Relaxed structures: Hf2ZrIrN

Films of Hf2ZrIrN with (110) faces were cut to different thicknesses. Each has the bulk's composition, and bare surfaces. Indices refer to the conventional cell of the ordered crystal (Cmcm). The in-plane lattice was held at the bulk's, and all atoms relaxed.

The (110) surface of Hf2ZrIrN (Cmcm), 6.2 Å film, relaxed in r2SCAN:
20
Lattice="8.8192 0 0 0 5.9498 0 0 0 18.3959" pbc="T T F"
Hf 4.516 4.944 6.651
Hf 8.712 4.944 6.651
N 4.435 0.898 7.528
N 8.793 0.898 7.528
Zr 6.614 1.299 7.538
Zr 2.205 0.939 7.628
Ir 2.205 4.124 7.731
Ir 6.614 4.019 7.926
Hf 0.143 2.801 8.793
Hf 4.267 2.801 8.793
Hf 4.552 5.804 9.603
Hf 8.676 5.804 9.603
Ir 2.205 4.586 10.47
Ir 6.614 4.481 10.665
Zr 6.614 1.716 10.767
Zr 2.205 1.356 10.858
N 0.026 1.757 10.868
N 4.384 1.757 10.868
Hf 0.107 3.661 11.745
Hf 4.303 3.661 11.745

The (110) surface of Hf2ZrIrN (Cmcm), 6.2 Å film, relaxed in PBEsol:
20
Lattice="8.7851 0 0 0 5.9147 0 0 0 18.3959" pbc="T T F"
Hf 4.498 4.929 6.665
Hf 8.68 4.929 6.665
N 4.42 0.906 7.537
N 8.757 0.906 7.537
Zr 6.589 1.288 7.56
Zr 2.196 0.929 7.651
Ir 2.196 4.1 7.74
Ir 6.589 4.007 7.946
Hf 0.142 2.777 8.792
Hf 4.25 2.777 8.792
Hf 4.535 5.777 9.604
Hf 8.643 5.777 9.604
Ir 2.196 4.547 10.45
Zr 6.589 1.711 10.745
Ir 6.589 4.454 10.655
Zr 2.196 1.351 10.836
N 0.028 1.734 10.858
N 4.365 1.734 10.858
Hf 0.105 3.625 11.731
Hf 4.288 3.625 11.731

The (110) surface of Hf2ZrIrN (Cmcm), 9.3 Å film, relaxed in r2SCAN:
30
Lattice="8.8192 0 0 0 5.9498 0 0 0 21.5007" pbc="T T F"
Hf 4.753 4.941 6.61
Hf 8.476 4.941 6.61
Ir 2.205 3.909 7.057
Zr 6.614 1.404 7.446
N 4.442 0.763 7.641
N 8.787 0.763 7.641
Zr 2.205 0.436 7.759
Ir 6.614 4.006 8.173
Hf 0.482 2.729 8.749
Hf 3.927 2.729 8.749
Hf 4.941 5.81 9.67
Hf 8.288 5.81 9.67
Ir 2.205 4.525 9.921
Zr 6.614 2.399 10.548
N 0 1.77 10.75
N 4.41 1.77 10.75
Zr 2.205 1.141 10.952
Ir 6.614 4.965 11.58
Hf 0.531 3.68 11.831
Hf 3.878 3.68 11.831
Hf 4.892 0.811 12.752
Hf 8.337 0.811 12.752
Ir 2.205 5.484 13.328
Zr 6.614 3.104 13.742
N 0.032 2.777 13.86
N 4.377 2.777 13.86
Zr 2.205 2.136 14.055
Ir 6.614 5.581 14.444
Hf 0.344 4.549 14.891
Hf 4.066 4.549 14.891

The (110) surface of Hf2ZrIrN (Cmcm), 9.3 Å film, relaxed in PBEsol:
30
Lattice="8.7851 0 0 0 5.9147 0 0 0 21.5007" pbc="T T F"
Hf 4.715 4.916 6.654
Hf 8.462 4.916 6.654
Ir 2.196 3.889 7.131
Zr 6.589 1.394 7.481
N 4.427 0.78 7.657
N 8.75 0.78 7.657
Zr 2.196 0.471 7.783
Ir 6.589 4.002 8.209
Hf 0.446 2.711 8.773
Hf 3.946 2.711 8.773
Hf 4.899 5.773 9.677
Hf 8.279 5.773 9.677
Ir 2.196 4.52 9.933
Zr 6.589 2.36 10.558
N 0 1.76 10.75
N 4.393 1.76 10.75
Zr 2.196 1.159 10.943
Ir 6.589 4.914 11.567
Hf 0.507 3.661 11.824
Hf 3.886 3.661 11.824
Hf 4.839 0.808 12.728
Hf 8.339 0.808 12.728
Ir 2.196 5.432 13.292
Zr 6.589 3.048 13.718
N 0.035 2.739 13.844
N 4.358 2.739 13.844
Zr 2.196 2.125 14.02
Ir 6.589 5.545 14.37
Hf 0.323 4.518 14.847
Hf 4.07 4.518 14.847

The (110) surface of Hf2ZrIrN (Cmcm), 12.4 Å film, relaxed in r2SCAN:
40
Lattice="8.8192 0 0 0 5.9498 0 0 0 24.6056" pbc="T T F"
Hf 4.728 4.925 6.591
Hf 8.501 4.925 6.591
Ir 2.205 3.919 7.097
Zr 6.614 1.38 7.44
N 4.449 0.76 7.618
N 8.78 0.76 7.618
Zr 2.205 0.464 7.735
Ir 6.614 3.994 8.126
Hf 0.461 2.728 8.745
Hf 3.948 2.728 8.745
Hf 4.926 5.776 9.643
Hf 8.303 5.776 9.643
Ir 2.205 4.541 9.935
Zr 6.614 2.385 10.51
N 4.419 1.746 10.727
N 8.809 1.746 10.727
Zr 2.205 1.157 10.877
Ir 6.614 4.952 11.582
Hf 0.512 3.633 11.869
Hf 3.898 3.633 11.869
Hf 4.921 0.792 12.737
Hf 8.307 0.792 12.737
Ir 2.205 5.423 13.024
Zr 6.614 3.269 13.728
N 0.01 2.679 13.879
N 4.4 2.679 13.879
Zr 2.205 2.04 14.096
Ir 6.614 5.834 14.67
Hf 0.516 4.599 14.962
Hf 3.893 4.599 14.962
Hf 4.871 1.697 15.861
Hf 8.358 1.697 15.861
Ir 2.205 0.431 16.479
Zr 6.614 3.961 16.871
N 0.04 3.665 16.988
N 4.37 3.665 16.988
Zr 2.205 3.045 17.166
Ir 6.614 0.506 17.508
Hf 0.319 5.45 18.015
Hf 4.091 5.45 18.015

The (110) surface of Hf2ZrIrN (Cmcm), 12.4 Å film, relaxed in PBEsol:
40
Lattice="8.7851 0 0 0 5.9147 0 0 0 24.6056" pbc="T T F"
Hf 4.684 4.896 6.642
Hf 8.493 4.896 6.642
Ir 2.196 3.887 7.17
Zr 6.589 1.362 7.483
N 4.432 0.767 7.657
N 8.746 0.767 7.657
Zr 2.196 0.481 7.779
Ir 6.589 3.973 8.149
Hf 0.428 2.706 8.779
Hf 3.964 2.706 8.779
Hf 4.898 5.736 9.671
Hf 8.28 5.736 9.671
Ir 2.196 4.527 9.958
Zr 6.589 2.365 10.53
N 4.402 1.733 10.74
N 8.775 1.733 10.74
Zr 2.196 1.169 10.883
Ir 6.589 4.921 11.608
Hf 0.49 3.612 11.875
Hf 3.902 3.612 11.875
Hf 4.883 0.787 12.73
Hf 8.295 0.787 12.73
Ir 2.196 5.392 12.998
Zr 6.589 3.23 13.722
N 0.01 2.666 13.866
N 4.383 2.666 13.866
Zr 2.196 2.034 14.075
Ir 6.589 5.787 14.648
Hf 0.505 4.578 14.935
Hf 3.887 4.578 14.935
Hf 4.821 1.693 15.826
Hf 8.357 1.693 15.826
Ir 2.196 0.426 16.457
Zr 6.589 3.918 16.827
N 0.039 3.632 16.949
N 4.353 3.632 16.949
Zr 2.196 3.037 17.122
Ir 6.589 0.511 17.436
Hf 0.292 5.418 17.963
Hf 4.101 5.418 17.963
